Relaxed point defects in ZnAgGaTe3 (I-42d)

Each is one defect in a periodic cell, named by the atoms that it adds and removes. Nearby atoms may have rearranged, and its site needn't be the most stable one. Unless it was free, the lattice is the bulk crystal's, which may come from another functional.

Te in place of one Ga atom (Ag16Ga15Te49Zn16, charge +1), relaxed in r2SCAN+rVV10:
96
Lattice="0 12.4627 0 12.4627 6.2313 0 3.1157 -3.1157 -18.1897" pbc="T T T"
Zn 6.227 -0.002 -18.156
Zn 9.352 3.118 -18.169
Zn 15.573 3.117 -18.171
Zn 6.231 6.234 -18.173
Zn 12.496 6.251 -18.153
Zn 9.35 9.344 -18.182
Zn 15.572 9.349 -18.186
Zn 12.423 12.446 -18.15
Te 4.727 1.649 -16.721
Te 10.953 1.643 -16.7
Te 7.725 4.586 -16.725
Te 13.968 4.588 -16.706
Te 4.736 7.876 -16.723
Te 10.967 7.875 -16.716
Te 7.729 10.811 -16.723
Te 13.957 10.82 -16.722
Ag 3.116 6.231 -15.256
Ag 9.351 6.221 -15.256
Ag 3.13 -0.006 -15.243
Ag 9.339 12.45 -15.247
Ga 6.227 3.116 -15.142
Ga 12.464 3.114 -15.132
Ga 6.238 9.34 -15.137
Ga 12.467 9.344 -15.14
Te 7.734 1.55 -13.661
Te 4.729 4.683 -13.656
Te 7.746 7.778 -13.655
Te 13.965 7.775 -13.658
Te 10.962 10.907 -13.657
Te 13.972 14.013 -13.65
Te 10.951 4.673 -13.65
Te 4.731 10.901 -13.647
Ga 6.236 -0.002 -12.169
Ga 6.247 6.221 -12.166
Ga 12.449 6.236 -12.168
Ga 12.466 12.457 -12.168
Ag 3.12 3.108 -12.093
Ag 9.325 3.123 -12.075
Ag 3.116 9.343 -12.067
Ag 9.374 9.325 -12.08
Te 4.759 1.508 -10.596
Te 7.735 4.757 -10.57
Te 13.963 4.762 -10.598
Te 4.738 7.701 -10.596
Te 10.964 7.697 -10.567
Te 13.947 10.947 -10.597
Te 7.767 10.988 -10.615
Te 10.935 13.925 -10.607
Zn 3.078 0.077 -9.188
Zn 3.163 6.152 -9.191
Zn 6.311 9.301 -9.199
Zn 12.381 15.631 -9.206
Zn 6.251 3.126 -9.106
Zn 9.347 6.227 -9.112
Zn 12.443 9.34 -9.107
Zn 9.344 12.457 -9.112
Te 1.503 7.725 -7.844
Te 4.734 10.978 -7.842
Te 1.639 1.629 -7.638
Te 4.593 4.604 -7.635
Te 10.821 4.617 -7.64
Te 7.875 7.847 -7.642
Te 10.801 10.836 -7.641
Te 7.899 14.096 -7.645
Ag 6.289 6.177 -6.185
Ag 12.398 6.301 -6.189
Ag 12.449 12.427 -6.154
Ag 6.248 12.516 -6.158
Ga 3.113 3.117 -6.043
Te 3.109 9.353 -5.991
Ga 9.322 9.361 -6.043
Ga 9.373 15.57 -6.039
Te 7.763 10.867 -4.553
Te 4.677 1.618 -4.548
Te 1.549 4.615 -4.547
Te 7.816 4.598 -4.537
Te 10.867 7.864 -4.537
Te 10.932 14.065 -4.548
Te 4.875 7.622 -4.333
Te 1.34 11.081 -4.33
Ga 6.244 3.107 -3.037
Ga 6.313 9.352 -2.97
Ga 12.441 9.353 -3.042
Ag 9.343 12.467 -2.962
Ga 12.379 15.578 -2.962
Ag 3.065 6.158 -2.867
Ag 9.343 6.232 -2.939
Ag 3.163 12.533 -2.873
Te 1.468 7.862 -1.453
Te 4.763 10.835 -1.454
Te 10.98 10.861 -1.466
Te 7.709 14.067 -1.462
Te 1.454 1.644 -1.439
Te 4.775 4.588 -1.431
Te 7.759 7.846 -1.404
Te 10.929 17.083 -1.401

Zn in place of one Ag atom (Ag15Ga16Te48Zn17, charge +1), relaxed in r2SCAN+rVV10:
96
Lattice="0 12.4627 0 12.4627 6.2313 0 3.1157 -3.1157 -18.1897" pbc="T T T"
Zn 3.117 3.114 -18.184
Zn 9.368 3.108 -18.179
Zn 9.331 9.354 -18.179
Te 4.725 7.857 -16.751
Te 4.727 1.628 -16.713
Te 10.99 1.635 -16.696
Te 7.735 4.579 -16.724
Te 13.967 4.604 -16.747
Te 10.964 7.883 -16.72
Te 7.703 10.826 -16.701
Te 13.968 10.833 -16.717
Ag 9.352 6.226 -15.254
Ag 3.113 -0.019 -15.232
Ga 12.478 3.157 -15.155
Ag 3.122 6.241 -15.236
Ga 6.218 9.3 -15.158
Ag 9.348 12.458 -15.241
Ga 6.23 3.108 -15.148
Ga 12.47 9.353 -15.148
Te 4.718 4.667 -13.65
Te 13.978 7.789 -13.651
Te 7.704 1.521 -13.642
Te 10.944 4.658 -13.64
Te 7.755 7.798 -13.644
Te 4.676 10.852 -13.598
Te 10.995 10.938 -13.64
Te 14.018 14.062 -13.603
Ga 6.22 6.242 -12.192
Ga 12.473 6.218 -12.187
Zn 3.111 9.343 -12.069
Ga 6.222 12.453 -12.099
Ga 12.475 12.468 -12.097
Ag 3.116 3.113 -12.043
Ag 9.293 3.115 -12.048
Ag 9.401 9.346 -12.049
Te 14.021 4.697 -10.611
Te 7.693 4.79 -10.568
Te 11 7.673 -10.565
Te 4.669 7.758 -10.613
Te 7.745 10.966 -10.564
Te 10.946 13.95 -10.565
Te 4.728 1.479 -10.544
Te 13.967 10.976 -10.547
Zn 3.14 -0.016 -9.08
Zn 6.234 3.126 -9.084
Zn 3.084 6.241 -9.08
Zn 9.347 6.229 -9.106
Zn 12.46 9.338 -9.085
Zn 6.226 9.365 -9.086
Zn 9.343 12.458 -9.082
Zn 12.459 15.549 -9.085
Te 1.645 1.604 -7.642
Te 4.585 4.629 -7.644
Te 10.83 4.616 -7.65
Te 7.865 7.845 -7.649
Te 1.632 7.852 -7.611
Te 4.595 10.838 -7.612
Te 10.818 10.835 -7.634
Te 7.877 14.09 -7.633
Ag 6.231 6.235 -6.152
Ag 12.461 6.231 -6.151
Ga 3.115 3.118 -6.053
Ag 6.238 12.474 -6.148
Ag 12.451 12.453 -6.145
Ga 3.114 9.346 -6.023
Ga 9.332 9.348 -6.045
Ga 9.36 15.582 -6.044
Te 4.679 1.619 -4.555
Te 1.557 4.619 -4.555
Te 7.793 4.627 -4.558
Te 10.9 7.841 -4.558
Te 4.678 7.837 -4.542
Te 1.55 10.854 -4.543
Te 7.783 10.857 -4.546
Te 10.906 14.069 -4.548
Ga 6.237 3.121 -3.054
Ga 12.452 9.351 -3.058
Ag 9.342 6.241 -2.955
Ga 6.229 9.349 -3.046
Ag 3.117 12.471 -2.958
Ga 12.461 15.57 -3.047
Ag 3.117 6.221 -2.949
Ag 9.335 12.476 -2.947
Te 1.477 1.627 -1.477
Te 4.767 4.616 -1.457
Te 1.477 7.839 -1.467
Te 7.707 7.852 -1.461
Te 4.752 10.852 -1.466
Te 10.985 10.859 -1.471
Te 7.698 14.085 -1.452
Te 10.981 17.077 -1.476
Zn 3.112 3.123 -0.01
Zn 12.463 6.233 -0.03
Zn 3.129 9.33 -0.019
Zn 9.34 9.368 -0.018
Zn 9.354 15.58 -0.006
